Relaxed structures: NaSbO3/Ba0.5Sr0.5TiO3 on SrTiO3(001)

Each layer is strained to the substrate's lattice, and an alloy is one ordered cell. In a superlattice, the layers' middles were held while the interfaces relaxed.

A superlattice of the two layers (Ba5Na13O72Sb13Sr6Ti11), relaxed in r2SCAN:
120
Lattice="5.524 0 0 0 5.524 0 0 0 46.6982" pbc="T T T"
O 4.176 1.374 0.206
O 4.233 4.09 0.211
Sr 0 2.757 2.05
O 2.613 2.761 1.969
O 0.084 5.519 2.035
Ba 2.759 5.52 2.019
Ti 0.007 0.003 3.947
O 1.359 1.398 4.035
O 4.153 1.405 3.955
Ti 2.751 2.765 4.036
O 1.353 4.107 4.037
O 4.148 4.11 3.957
Ba 2.762 0 5.98
O 2.783 2.76 5.965
Sr 5.52 2.762 5.986
O 5.505 5.522 5.989
Ti 0 0 7.959
O 1.36 1.402 7.959
O 4.164 1.402 7.959
Ti 2.762 2.762 7.959
O 1.36 4.122 7.959
O 4.164 4.122 7.959
O 0 0 9.949
Ba 2.762 0 9.949
Sr 0 2.762 9.949
O 2.762 2.762 9.949
Ti 0 0 11.939
O 1.36 1.402 11.939
O 4.164 1.402 11.939
Ti 2.762 2.762 11.939
O 1.36 4.122 11.939
O 4.164 4.122 11.939
O 0 0 13.929
Ba 2.762 0 13.929
Sr 0 2.762 13.929
O 2.762 2.762 13.929
O 1.348 1.407 15.898
O 4.155 1.41 15.937
Ti 2.765 2.762 15.917
O 1.35 4.128 15.892
O 4.153 4.127 15.932
Ti 0.015 5.523 15.916
Ba 2.765 0.015 17.919
Sr 0.004 2.788 17.879
O 2.685 2.765 17.905
O 0.048 5.505 17.904
O 4.195 1.392 19.773
O 4.178 4.083 19.8
Ti 5.516 0.087 19.88
Ti 2.783 2.838 19.881
O 1.372 1.354 19.967
O 1.392 4.099 19.974
Na 2.773 0.088 21.646
Sr 0.011 2.831 21.685
O 3.001 2.643 21.868
O 5.224 5.52 21.871
O 1.61 4.353 23.443
O 1.126 1.617 23.584
Sb 2.758 2.74 23.797
Sb 0.005 5.509 23.794
O 4.408 3.87 24.023
O 3.919 1.148 24.12
O 0.47 0.061 25.709
Na 5.499 2.57 25.704
O 2.307 2.914 25.709
Na 2.792 5.341 25.705
O 3.93 1.17 27.266
O 4.365 3.929 27.275
Sb 2.769 2.761 27.617
Sb 0 5.516 27.617
O 1.167 1.584 27.937
O 1.599 4.343 27.97
Na 2.719 0.187 29.527
O 3.255 2.636 29.524
Na 0.048 2.944 29.52
O 5.033 5.408 29.523
O 1.167 1.585 31.086
O 1.595 4.347 31.086
Sb 0 0 31.431
Sb 2.762 2.762 31.431
O 3.929 1.177 31.776
O 4.357 3.939 31.776
O 0.491 0.118 33.339
Na 5.479 2.575 33.339
O 2.271 2.88 33.339
Na 2.807 5.337 33.339
O 3.929 1.177 34.902
O 4.357 3.939 34.902
Sb 0 0 35.247
Sb 2.762 2.762 35.247
O 1.167 1.585 35.593
O 1.595 4.347 35.593
Na 2.717 0.187 37.156
O 3.253 2.644 37.156
Na 0.045 2.949 37.156
O 5.033 5.406 37.156
O 1.17 1.584 38.708
O 1.592 4.346 38.707
Sb 0.001 0.002 39.059
Sb 2.761 2.764 39.057
O 3.931 1.181 39.406
O 4.355 3.943 39.406
O 0.499 0.123 40.96
Na 5.475 2.577 40.971
O 2.263 2.887 40.955
Na 2.811 5.338 40.967
O 3.926 1.177 42.528
O 4.354 3.944 42.532
Sb 0.005 0.001 42.863
Sb 2.756 2.762 42.856
O 1.162 1.601 43.207
O 1.602 4.357 43.21
Na 2.738 0.12 44.814
O 3.209 2.679 44.756
O 5.157 5.475 44.78
Na 0.035 2.878 44.858
O 1.435 4.184 46.548
Ti 5.503 0.011 46.609
O 1.37 1.4 46.569
Sb 2.789 2.769 46.669
